Relaxed point defects in Zr6O11 (Pmm2)

Each is one defect in a periodic cell, named by the atoms that it adds and removes. Nearby atoms may have rearranged, and its site needn't be the most stable one. Unless it was free, the lattice is the bulk crystal's, which may come from another functional.

N in place of one O atom (NO87Zr48, charge -1), loosely relaxed in r2SCAN:
136
Lattice="7.174 -7.2078 0 -7.174 -7.2078 0 0 0 -15.6119" pbc="T T T"
Zr 0 -7.208 -15.599
Zr -3.583 -3.606 -15.61
Zr 0 -3.602 -15.602
Zr 3.582 -3.605 -15.608
O -0.003 -12.611 -14.587
O -3.585 -9.006 -14.601
O 0.001 -9.028 -14.601
O 3.587 -9.008 -14.601
O -3.531 -5.406 -14.616
O 0.001 -5.403 -14.604
O 3.532 -5.406 -14.615
O 0.001 -1.785 -14.599
O -1.812 -10.817 -14.009
O 1.809 -10.818 -14.011
O -5.368 -7.2 -14.012
O -1.778 -7.214 -13.982
O 1.779 -7.214 -13.983
O 5.366 -7.2 -14.013
O -1.783 -3.593 -13.982
O 1.786 -3.593 -13.981
Zr -1.734 -12.612 -13.007
Zr 1.73 -12.613 -13.007
Zr -5.386 -8.99 -13.016
Zr -1.791 -9.024 -13.017
Zr 1.785 -9.024 -13.019
Zr 5.38 -8.991 -13.015
Zr -1.81 -5.404 -13.014
Zr 1.805 -5.404 -13.015
O -3.587 -9.005 -11.978
O 3.582 -9.012 -11.979
O -0.002 -8.869 -11.99
O -3.627 -5.408 -11.973
O -0.003 -5.395 -11.993
O 3.621 -5.406 -11.973
O -0.002 -1.919 -11.986
N -0.002 -12.617 -11.851
Zr -3.595 -7.211 -10.455
Zr -0.005 -7.232 -10.451
Zr 3.581 -7.21 -10.456
Zr -3.586 -3.609 -10.454
Zr -0.002 -3.593 -10.451
Zr 3.586 -3.609 -10.453
Zr -0.004 -14.34 -10.449
Zr -0.004 -10.907 -10.442
O -3.584 -9.014 -9.42
O 0.001 -9.014 -9.404
O 3.585 -9.013 -9.421
O -3.584 -5.409 -9.413
O 0 -5.409 -9.408
O 3.586 -5.409 -9.415
O 0.001 -1.807 -9.402
O 0.001 -12.62 -9.278
O -1.801 -10.827 -8.88
O 1.804 -10.826 -8.882
O -5.364 -7.203 -8.881
O -1.791 -7.214 -8.891
O 1.8 -7.214 -8.891
O 5.372 -7.202 -8.881
O -1.799 -3.605 -8.891
O 1.802 -3.606 -8.892
Zr -1.785 -9.021 -7.874
Zr 1.787 -9.02 -7.874
Zr -1.785 -5.409 -7.878
Zr 1.786 -5.409 -7.876
Zr -1.784 -1.799 -7.875
Zr 1.786 -1.8 -7.875
Zr -5.38 -5.411 -7.83
Zr 5.383 -5.411 -7.829
O -3.586 -9.013 -6.816
O 0.001 -9.026 -6.8
O 3.588 -9.011 -6.816
O -3.571 -5.408 -6.803
O 0 -5.407 -6.807
O 3.572 -5.408 -6.804
O 0.001 -1.789 -6.8
O 0.002 -12.617 -6.743
O -1.795 -10.823 -6.264
O 1.797 -10.823 -6.265
O -5.377 -7.202 -6.265
O -1.786 -7.216 -6.273
O 1.787 -7.214 -6.273
O 5.378 -7.201 -6.265
O -1.787 -3.599 -6.273
O 1.788 -3.6 -6.273
Zr 0 -14.411 -5.233
Zr 0.001 -10.818 -5.233
Zr -3.577 -7.21 -5.249
Zr 0 -7.212 -5.244
Zr 3.578 -7.21 -5.249
Zr -3.578 -3.604 -5.249
Zr 0 -3.602 -5.247
Zr 3.58 -3.604 -5.249
O 0 -12.615 -4.171
O -3.587 -9.011 -4.208
O 0 -9.008 -4.199
O 3.587 -9.011 -4.208
O -3.59 -5.407 -4.207
O 0 -5.406 -4.206
O 3.59 -5.407 -4.207
O 0 -1.807 -4.199
O -1.791 -10.812 -3.647
O 1.791 -10.812 -3.648
O -5.383 -7.21 -3.648
O -1.795 -7.208 -3.648
O 1.795 -7.208 -3.648
O 5.384 -7.21 -3.648
O -1.796 -3.606 -3.648
O 1.797 -3.606 -3.648
Zr -1.793 -9.011 -2.629
Zr 1.795 -9.011 -2.629
Zr -5.379 -5.407 -2.627
Zr -1.789 -5.407 -2.629
Zr 1.791 -5.407 -2.629
Zr 5.378 -5.408 -2.628
Zr -1.793 -1.802 -2.63
Zr 1.794 -1.803 -2.629
O 0 -12.613 -1.578
O -3.587 -9.009 -1.598
O 0 -9.028 -1.592
O 3.588 -9.01 -1.598
O -3.58 -5.406 -1.6
O 0.001 -5.405 -1.594
O 3.581 -5.406 -1.6
O 0 -1.784 -1.591
O -1.799 -10.818 -1.029
O 1.799 -10.818 -1.03
O -5.376 -7.2 -1.03
O -1.786 -7.216 -1.023
O 1.786 -7.216 -1.023
O 5.376 -7.201 -1.031
O -1.787 -3.595 -1.022
O 1.787 -3.595 -1.022
Zr 0 -14.413 -0.016
Zr 0 -10.813 -0.019
Zr -3.582 -7.203 -0.002
Zr 3.583 -7.203 -0.001

N in place of one O atom (NO87Zr48, charge +1), loosely relaxed in r2SCAN:
136
Lattice="7.174 -7.2078 0 -7.174 -7.2078 0 0 0 -15.6119" pbc="T T T"
Zr 0.001 -14.3 -15.604
Zr -3.591 -7.079 -15.597
O -0.02 -12.479 -14.582
O -3.635 -8.941 -14.604
O -0.045 -8.893 -14.612
O 3.601 -8.899 -14.595
O -3.599 -5.272 -14.585
O -0.06 -5.326 -14.593
O 3.596 -5.313 -14.582
O 0.017 -1.735 -14.604
O 1.774 -3.558 -14.066
O -1.815 -10.691 -13.955
O 1.763 -10.672 -14.041
O -5.409 -7.091 -13.977
O -1.875 -7.1 -13.974
O 1.788 -7.098 -13.998
O 5.409 -7.109 -13.974
O -1.803 -3.494 -13.959
Zr -5.397 -8.968 -13.15
Zr 1.726 -12.431 -13.068
Zr -1.72 -12.483 -13.004
Zr -1.878 -8.867 -12.995
Zr 1.768 -8.877 -13.025
Zr 5.41 -8.879 -13.006
Zr -1.825 -5.281 -13.016
Zr 1.819 -5.3 -13.011
O -0.039 -8.734 -12.053
O 3.58 -8.911 -12.003
O -3.759 -8.51 -11.992
O 0 -5.255 -11.994
O 0.109 -1.495 -11.964
O -3.679 -5.435 -11.913
O 3.621 -5.409 -11.94
N 0.051 -12.703 -11.821
Zr -3.598 -3.72 -10.455
Zr 0.017 -11.067 -10.37
Zr 0.057 -7.369 -10.421
Zr 3.507 -7.362 -10.441
Zr 6.874 -7.266 -10.385
Zr 0.003 -3.752 -10.399
Zr 3.574 -3.812 -10.38
Zr -3.33 -7.274 -10.316
O -3.511 -9.125 -9.445
O 0.001 -9.139 -9.435
O 3.542 -9.135 -9.414
O 0.02 -5.496 -9.397
O 3.546 -5.525 -9.365
O -3.494 -5.444 -9.352
O 0.004 -1.865 -9.409
O -0.046 -12.756 -9.223
O -5.283 -7.273 -9.025
O -1.799 -10.952 -8.895
O 1.772 -10.965 -8.914
O -1.767 -7.297 -8.89
O 1.778 -7.317 -8.88
O 5.327 -7.302 -8.904
O -1.734 -3.674 -8.897
O 1.799 -3.674 -8.917
Zr -1.781 -9.155 -7.861
Zr 1.803 -9.142 -7.86
Zr 1.799 -1.849 -7.914
Zr -5.373 -5.545 -7.835
Zr -1.777 -5.459 -7.821
Zr 1.8 -5.505 -7.846
Zr 5.403 -5.501 -7.766
Zr -1.767 -1.913 -7.839
O -3.58 -9.092 -6.842
O 0.006 -9.118 -6.82
O 3.602 -9.09 -6.816
O -3.575 -5.492 -6.786
O 0.016 -5.477 -6.793
O 3.579 -5.491 -6.779
O 0.022 -1.878 -6.818
O 0.027 -12.683 -6.725
O -1.789 -10.894 -6.286
O 1.813 -10.872 -6.29
O -5.371 -7.285 -6.324
O -1.776 -7.276 -6.285
O 1.797 -7.287 -6.284
O 5.394 -7.266 -6.278
O -1.781 -3.678 -6.291
O 1.803 -3.674 -6.299
Zr -3.566 -7.234 -5.254
Zr 0.02 -10.843 -5.231
Zr 0.01 -7.231 -5.242
Zr 3.583 -7.229 -5.236
Zr -3.578 -3.632 -5.234
Zr 0.027 -3.632 -5.245
Zr 3.577 -3.63 -5.246
Zr 0.016 -0.023 -5.224
O 0.005 -12.645 -4.168
O -3.577 -9.038 -4.221
O 0.022 -9.034 -4.212
O 3.587 -9.038 -4.209
O -3.582 -5.442 -4.197
O 0.006 -5.434 -4.2
O 3.599 -5.429 -4.193
O -0.002 -1.836 -4.211
O -1.774 -10.828 -3.659
O 1.799 -10.838 -3.666
O -5.382 -7.23 -3.672
O -1.79 -7.227 -3.662
O 1.809 -7.219 -3.662
O 5.387 -7.227 -3.655
O -1.802 -3.624 -3.662
O 1.8 -3.619 -3.677
Zr -1.8 -9.034 -2.641
Zr 1.795 -9.034 -2.649
Zr -5.385 -5.437 -2.629
Zr -1.808 -5.432 -2.636
Zr 1.797 -5.423 -2.635
Zr 5.393 -5.431 -2.63
Zr -1.793 -1.827 -2.637
Zr 1.791 -1.827 -2.633
O 0.009 -12.589 -1.569
O -3.587 -8.991 -1.604
O 0.001 -8.967 -1.605
O 3.585 -8.963 -1.599
O -3.595 -5.383 -1.583
O -0.008 -5.353 -1.597
O 3.593 -5.356 -1.588
O -0.003 -1.774 -1.601
O 1.79 -3.556 -1.058
O -1.786 -10.755 -1.031
O 1.793 -10.743 -1.048
O -5.383 -7.166 -1.019
O -1.805 -7.151 -1.022
O 1.792 -7.13 -1.03
O 5.383 -7.143 -1.017
O -1.808 -3.546 -1.03
Zr -3.583 -10.741 -0.037
Zr 0.003 -10.669 -0.024
Zr 3.581 -10.676 -0.012
Zr -0.005 -7.103 -0.017
Zr 3.588 -7.098 -0.003
Zr -0.006 -3.539 -0.038

N in place of one O atom (NO87Zr48, atomic moments summing to 0.6 μB), loosely relaxed in r2SCAN:
136
Lattice="7.174 -7.2078 0 -7.174 -7.2078 0 0 0 -15.6119" pbc="T T T"
Zr -0.001 -14.321 -15.578
Zr -3.591 -7.108 -15.598
Zr 3.583 -7.121 -15.61
O -0.01 -12.502 -14.568
O -3.627 -8.967 -14.609
O -0.07 -8.922 -14.626
O 3.618 -8.919 -14.599
O -0.059 -5.356 -14.597
O -3.596 -5.292 -14.6
O 3.583 -5.346 -14.586
O 0.02 -1.751 -14.593
O 1.768 -10.678 -14.069
O 1.77 -3.578 -14.059
O -5.398 -7.115 -13.97
O -1.885 -7.116 -13.993
O 1.781 -7.133 -14.02
O -1.789 -3.523 -13.965
O -1.825 -10.726 -13.929
O 5.423 -7.128 -13.941
Zr 1.751 -12.436 -13.076
Zr -5.387 -9 -13.137
Zr -1.87 -8.889 -13.01
Zr 1.754 -8.904 -13.022
Zr 5.407 -8.918 -12.988
Zr -1.823 -5.311 -13.015
Zr 1.799 -5.34 -13.01
Zr -1.712 -12.52 -12.94
O -0.045 -8.654 -12.074
O 3.559 -8.975 -12.01
O -3.737 -8.492 -12.001
O 3.581 -5.423 -11.967
O -0.013 -5.242 -11.989
O -3.668 -5.449 -11.919
O 0.121 -1.587 -11.934
N 0.13 -12.759 -11.812
Zr 3.597 -7.294 -10.501
Zr -3.607 -3.645 -10.472
Zr 0.067 -7.321 -10.43
Zr 6.808 -7.228 -10.442
Zr 3.613 -3.811 -10.386
Zr 0.023 -3.663 -10.41
Zr 0.001 -11.097 -10.349
Zr -3.322 -7.237 -10.325
O -3.457 -9.12 -9.473
O -0.019 -9.135 -9.478
O 3.508 -9.096 -9.411
O -3.475 -5.396 -9.371
O 0.014 -5.432 -9.406
O 0.002 -1.809 -9.358
O 3.484 -5.502 -9.339
O -0.024 -12.775 -9.186
O -5.214 -7.255 -8.986
O -1.79 -10.955 -8.888
O 1.765 -10.952 -8.921
O -1.76 -7.263 -8.895
O 1.711 -7.288 -8.874
O 5.28 -7.281 -8.893
O -1.743 -3.627 -8.897
O 1.795 -3.63 -8.92
Zr -1.784 -9.128 -7.882
Zr 1.809 -9.111 -7.893
Zr 1.791 -5.477 -7.861
Zr -1.778 -5.416 -7.852
Zr 1.784 -1.82 -7.913
Zr -5.369 -5.525 -7.836
Zr 5.404 -5.497 -7.762
Zr -1.762 -1.878 -7.839
O -3.583 -9.079 -6.85
O 0.01 -9.111 -6.844
O 3.594 -9.077 -6.817
O -3.56 -5.481 -6.79
O 0.003 -5.465 -6.796
O 3.576 -5.475 -6.773
O 0.023 -1.852 -6.785
O 0.023 -12.672 -6.706
O -1.79 -10.877 -6.284
O 1.813 -10.875 -6.291
O -5.372 -7.262 -6.306
O -1.775 -7.289 -6.289
O 1.796 -7.272 -6.282
O 5.394 -7.256 -6.264
O -1.779 -3.657 -6.289
O 1.796 -3.663 -6.292
Zr -3.557 -7.233 -5.263
Zr 0.007 -7.228 -5.258
Zr 3.578 -3.629 -5.253
Zr 0.021 -10.842 -5.243
Zr 3.576 -7.225 -5.237
Zr -3.58 -3.629 -5.245
Zr 0.024 -3.63 -5.242
Zr 0.018 -0.021 -5.21
O 0.002 -12.638 -4.157
O -3.58 -9.036 -4.225
O 0.023 -9.031 -4.225
O 3.59 -9.038 -4.21
O -3.584 -5.441 -4.205
O 0.009 -5.436 -4.204
O 3.599 -5.425 -4.191
O -0.007 -1.836 -4.192
O -1.777 -10.827 -3.654
O 1.8 -10.839 -3.672
O -5.392 -7.232 -3.659
O -1.791 -7.228 -3.665
O 1.815 -7.22 -3.662
O -1.801 -3.629 -3.658
O 1.796 -3.619 -3.67
O 5.387 -7.227 -3.639
Zr 1.797 -9.036 -2.654
Zr -1.805 -9.032 -2.64
Zr -5.389 -5.433 -2.626
Zr -1.809 -5.435 -2.637
Zr 1.797 -5.426 -2.634
Zr 5.394 -5.427 -2.622
Zr -1.789 -1.834 -2.63
Zr 1.787 -1.83 -2.624
O 0.007 -12.589 -1.559
O -3.591 -8.996 -1.606
O 0.002 -8.98 -1.617
O 3.585 -8.977 -1.6
O -3.597 -5.399 -1.592
O -0.008 -5.371 -1.601
O 3.592 -5.371 -1.588
O -0.004 -1.795 -1.587
O 1.793 -10.76 -1.059
O -1.79 -10.767 -1.023
O -5.39 -7.175 -1.01
O -1.806 -7.168 -1.031
O 5.387 -7.156 -0.998
O 1.792 -7.15 -1.039
O -1.805 -3.566 -1.031
O 1.79 -3.575 -1.049
Zr -3.583 -10.777 -0.019
Zr 0.005 -10.707 -0.022
Zr 3.58 -10.695 -0.013
Zr -0.005 -7.13 -0.025
Zr -0.007 -3.556 -0.023

One interstitial H atom (HO44Zr24, net moment 1 μB), relaxed in r2SCAN with the lattice free:
69
Lattice="0 7.186 0 7.1858 -10.779 0 -14.3716 32.3371 -15.5686" pbc="T T T"
Zr -7.151 21.562 -15.525
Zr -7.164 25.155 -15.516
Zr -10.76 28.748 -15.516
Zr -10.772 32.341 -15.525
O -7.166 23.358 -14.501
O -10.757 26.951 -14.501
O -7.166 26.952 -14.501
O -10.757 30.545 -14.501
O -12.555 32.341 -13.986
O -8.98 25.155 -13.891
O -12.555 28.748 -13.901
O -8.944 28.748 -13.891
Zr -5.369 19.77 -12.921
Zr -8.962 23.358 -12.914
Zr -5.369 23.353 -12.921
Zr -8.962 26.951 -12.914
O -7.149 19.594 -11.898
O -7.149 23.529 -11.898
O -10.774 27.122 -11.898
O -10.774 30.373 -11.898
O -5.369 21.562 -11.35
Zr -3.436 14.376 -10.415
Zr -7.155 17.969 -10.399
Zr -3.583 17.969 -10.399
Zr -7.302 21.562 -10.415
O -3.694 12.691 -9.283
O -3.694 16.06 -9.283
O -7.043 19.877 -9.283
O -7.043 23.246 -9.283
O -1.875 10.783 -8.866
O -1.677 14.376 -8.866
O -5.369 17.969 -8.843
H -5.369 14.376 -8.623
Zr -1.776 8.986 -7.789
Zr -1.776 12.579 -7.789
Zr -5.369 16.203 -7.77
Zr -5.369 19.734 -7.77
O 0.003 5.413 -6.725
O 0.003 8.966 -6.725
O -3.555 12.559 -6.725
O -3.555 16.192 -6.725
O -1.793 7.19 -6.237
O -1.759 10.783 -6.237
O -5.369 14.376 -6.237
O -5.369 17.969 -6.24
Zr 0.024 3.596 -5.176
Zr 0.005 7.189 -5.183
Zr -3.556 10.783 -5.183
Zr -3.575 14.376 -5.176
O 0.02 5.391 -4.14
O -3.572 8.984 -4.14
O 0.02 8.988 -4.14
O -3.572 12.581 -4.14
O 1.817 0.003 -3.627
O 1.817 3.596 -3.606
O -1.77 7.189 -3.608
O -1.782 10.783 -3.608
Zr 1.817 1.793 -2.575
Zr -1.776 5.393 -2.562
Zr 1.817 5.4 -2.575
Zr -1.776 8.986 -2.562
O 3.612 -1.793 -1.54
O 0.022 1.8 -1.54
O 3.612 1.8 -1.54
O 0.022 5.393 -1.54
O 5.411 -7.183 -0.974
O 5.409 -3.59 -0.974
O 1.817 0.003 -1.019
O 1.817 3.596 -0.973

One O vacancy (O87Zr48), loosely relaxed in r2SCAN:
135
Lattice="7.174 -7.2078 0 -7.174 -7.2078 0 0 0 -15.6119" pbc="T T T"
Zr -3.576 -7.204 -15.605
Zr 0 -7.218 -15.579
Zr 3.576 -7.204 -15.605
Zr -3.576 -3.604 -15.605
Zr -0.001 -3.59 -15.578
Zr 3.576 -3.604 -15.605
O -0.001 -9.077 -14.573
O -3.589 -9.008 -14.593
O 3.588 -9.008 -14.593
O -3.444 -5.405 -14.637
O -0.001 -5.405 -14.599
O 3.444 -5.405 -14.636
O -0.001 -1.733 -14.573
O 0 -12.611 -14.521
O -1.881 -10.846 -13.996
O 1.879 -10.846 -13.996
O -5.297 -7.168 -13.992
O -1.748 -7.237 -13.964
O 1.747 -7.237 -13.964
O 5.296 -7.169 -13.992
O -1.746 -3.571 -13.962
O 1.745 -3.572 -13.963
Zr -1.694 -12.609 -12.973
Zr 1.692 -12.609 -12.973
Zr -1.78 -9.052 -13.026
Zr 1.78 -9.052 -13.027
Zr -5.394 -8.964 -13.026
Zr 5.393 -8.964 -13.026
Zr -1.815 -5.404 -13.026
Zr 1.812 -5.404 -13.026
O -3.587 -9.009 -11.966
O 3.586 -9.009 -11.966
O 0 -8.796 -11.959
O -3.632 -5.401 -11.994
O -0.001 -5.403 -11.98
O 3.63 -5.401 -11.994
O 0 -2 -11.953
Zr -0.001 -7.189 -10.464
Zr -0.001 -3.629 -10.467
Zr -0.002 -10.782 -10.383
Zr -3.532 -7.206 -10.446
Zr 3.533 -7.207 -10.445
Zr -3.537 -3.611 -10.446
Zr 3.538 -3.61 -10.444
Zr -0.003 -0.042 -10.377
O -0.002 -12.616 -9.507
O -3.587 -9.01 -9.412
O -0.001 -8.972 -9.383
O 3.584 -9.011 -9.412
O -3.618 -5.41 -9.416
O -0.002 -5.406 -9.369
O 3.615 -5.41 -9.416
O -0.002 -1.85 -9.378
O -1.768 -10.806 -8.905
O 1.765 -10.807 -8.906
O -5.416 -7.219 -8.906
O -1.834 -7.202 -8.904
O 1.831 -7.202 -8.905
O 5.412 -7.219 -8.905
O -1.84 -3.613 -8.902
O 1.837 -3.614 -8.903
Zr -1.794 -9.009 -7.858
Zr 1.793 -9.009 -7.858
Zr -5.365 -5.409 -7.876
Zr -1.786 -5.408 -7.856
Zr 1.784 -5.408 -7.856
Zr 5.363 -5.409 -7.876
Zr -1.794 -1.809 -7.856
Zr 1.792 -1.808 -7.856
O -0.001 -12.617 -6.857
O -3.587 -9.012 -6.808
O -0.001 -9.017 -6.798
O 3.585 -9.013 -6.807
O -3.587 -5.408 -6.817
O -0.001 -5.408 -6.791
O 3.585 -5.407 -6.817
O -0.001 -1.798 -6.795
O -1.796 -10.815 -6.284
O 1.794 -10.815 -6.284
O -5.379 -7.208 -6.283
O -1.791 -7.211 -6.279
O 1.789 -7.211 -6.279
O 5.377 -7.208 -6.283
O -1.791 -3.604 -6.278
O 1.789 -3.604 -6.278
Zr -3.586 -10.811 -5.243
Zr -0.001 -10.808 -5.249
Zr 3.583 -10.811 -5.243
Zr -3.59 -7.21 -5.243
Zr -0.001 -7.209 -5.234
Zr 3.587 -7.21 -5.243
Zr -0.001 -3.604 -5.233
Zr -0.001 -0.006 -5.249
O -0.001 -12.615 -4.22
O -3.587 -9.011 -4.205
O 0 -9.011 -4.197
O 3.586 -9.011 -4.205
O -3.592 -5.407 -4.214
O 0 -5.407 -4.193
O 3.592 -5.407 -4.214
O 0 -1.803 -4.195
O -1.795 -10.811 -3.653
O 1.794 -10.811 -3.653
O -5.38 -7.21 -3.652
O 5.379 -7.21 -3.652
O -1.792 -7.208 -3.648
O 1.792 -7.208 -3.647
O -1.792 -3.605 -3.647
O 1.792 -3.605 -3.647
Zr -1.794 -9.009 -2.622
Zr 1.793 -9.009 -2.622
Zr -5.368 -5.407 -2.636
Zr -1.78 -5.407 -2.619
Zr 1.78 -5.407 -2.619
Zr 5.368 -5.407 -2.635
Zr -1.794 -1.804 -2.622
Zr 1.793 -1.804 -2.622
O 0 -12.613 -1.582
O 0 -9.051 -1.579
O -3.587 -9.011 -1.593
O 3.587 -9.01 -1.593
O -3.577 -5.406 -1.609
O 0 -5.407 -1.574
O 3.576 -5.405 -1.609
O 0 -1.76 -1.578
O -1.8 -10.83 -1.022
O 1.8 -10.83 -1.022
O -5.374 -7.189 -1.021
O -1.777 -7.23 -1.017
O 1.776 -7.23 -1.017
O 5.374 -7.188 -1.021
O -1.777 -3.582 -1.017
O 1.776 -3.582 -1.017
Zr 0 -14.397 -0.033
Zr 0 -10.828 -0.035

One O vacancy (O87Zr48, charge +2), relaxed in HSE06:
135
Lattice="7.174 -7.2078 0 -7.174 -7.2078 0 0 0 -15.6119" pbc="T T T"
O -3.588 -9.007 -14.598
O -0.001 -9.028 -14.583
O 3.587 -9.007 -14.599
O -3.579 -5.403 -14.587
O -0.001 -5.403 -14.587
O 3.579 -5.403 -14.587
O 0 -1.778 -14.58
O -0.001 -12.61 -14.469
O -1.843 -10.799 -14.027
O 1.841 -10.799 -14.027
O -5.334 -7.213 -14.027
O -1.795 -7.207 -13.975
O 1.794 -7.207 -13.975
O 5.334 -7.214 -14.028
O -1.795 -3.597 -13.973
O 1.794 -3.597 -13.973
Zr -5.343 -5.402 -13.102
Zr 5.341 -5.402 -13.102
Zr -1.777 -9.013 -13.039
Zr 1.776 -9.013 -13.039
Zr -1.802 -5.402 -13.013
Zr 1.8 -5.402 -13.013
Zr -1.777 -1.79 -13.037
Zr 1.776 -1.79 -13.037
O -3.588 -9.002 -11.959
O 3.587 -9.003 -11.96
O -0.001 -8.754 -11.973
O -0.001 -5.401 -11.98
O -0.001 -2.039 -11.965
O -3.629 -5.399 -11.942
O 3.628 -5.401 -11.942
Zr 0.001 -7.183 -10.458
Zr -0.001 -3.637 -10.461
Zr -3.474 -7.207 -10.407
Zr 3.473 -7.207 -10.407
Zr -3.476 -3.616 -10.404
Zr 3.473 -3.616 -10.403
Zr -0.001 -10.766 -10.261
Zr -0.002 -0.061 -10.263
O -0.002 -12.619 -9.431
O -3.587 -9.013 -9.398
O 3.583 -9.013 -9.398
O -3.604 -5.41 -9.386
O -0.001 -5.407 -9.365
O 3.602 -5.411 -9.385
O -0.001 -8.954 -9.349
O -0.001 -1.868 -9.345
O -1.759 -10.806 -8.947
O 1.756 -10.806 -8.947
O -5.42 -7.223 -8.945
O -1.846 -7.207 -8.911
O 1.843 -7.207 -8.911
O 5.417 -7.223 -8.945
O -1.849 -3.611 -8.911
O 1.848 -3.611 -8.91
Zr -1.798 -9.009 -7.834
Zr 1.797 -9.009 -7.834
Zr -5.361 -5.411 -7.848
Zr -1.785 -5.409 -7.839
Zr 1.783 -5.409 -7.839
Zr 5.359 -5.411 -7.848
Zr -1.798 -1.81 -7.833
Zr 1.796 -1.81 -7.833
O -0.001 -12.618 -6.837
O -3.587 -9.013 -6.801
O -0.001 -9.037 -6.793
O 3.586 -9.014 -6.801
O -3.579 -5.409 -6.803
O -0.001 -5.41 -6.787
O 3.577 -5.408 -6.803
O -0.001 -1.779 -6.79
O -1.802 -10.827 -6.309
O 1.801 -10.827 -6.309
O -5.373 -7.198 -6.308
O -1.787 -7.22 -6.289
O 1.786 -7.22 -6.289
O 5.371 -7.198 -6.308
O -1.787 -3.598 -6.289
O 1.785 -3.597 -6.288
Zr -0.001 -10.813 -5.25
Zr -3.585 -7.208 -5.236
Zr -0.001 -7.21 -5.226
Zr 3.584 -7.208 -5.236
Zr -3.586 -3.607 -5.236
Zr -0.001 -3.605 -5.226
Zr 3.585 -3.606 -5.236
Zr -0.001 -0.002 -5.249
O -0.001 -12.615 -4.209
O -3.588 -9.011 -4.207
O 0 -9.016 -4.202
O 3.586 -9.011 -4.208
O -3.587 -5.408 -4.205
O -0.001 -5.407 -4.194
O 3.586 -5.407 -4.205
O -0.001 -1.799 -4.2
O -1.796 -10.815 -3.669
O 1.795 -10.815 -3.669
O -5.381 -7.207 -3.668
O -1.791 -7.21 -3.654
O 1.79 -7.209 -3.654
O 5.38 -7.207 -3.669
O -1.793 -3.604 -3.653
O 1.792 -3.604 -3.653
Zr -1.791 -9.016 -2.636
Zr 1.79 -9.016 -2.636
Zr -5.377 -5.407 -2.636
Zr -1.789 -5.407 -2.628
Zr 1.788 -5.407 -2.628
Zr 5.376 -5.407 -2.636
Zr -1.791 -1.799 -2.636
Zr 1.79 -1.799 -2.635
O -0.001 -12.614 -1.558
O -3.587 -9.011 -1.597
O 0 -9.04 -1.586
O 3.586 -9.01 -1.598
O -3.582 -5.405 -1.595
O -0.001 -5.406 -1.581
O 3.581 -5.404 -1.595
O -0.001 -1.769 -1.584
O -1.792 -10.822 -1.039
O 1.791 -10.822 -1.04
O -5.382 -7.195 -1.039
O -1.785 -7.217 -1.021
O 1.784 -7.216 -1.021
O 5.381 -7.195 -1.039
O -1.784 -3.593 -1.02
O 1.783 -3.593 -1.02
Zr -3.586 -10.799 -0.02
Zr 0 -10.805 -0.031
Zr 3.585 -10.799 -0.02
Zr -3.589 -7.214 -0.019
Zr 0 -7.198 -0.004
Zr 3.588 -7.215 -0.019
Zr -0.001 -3.607 -0.002
Zr -0.001 -0.001 -0.031
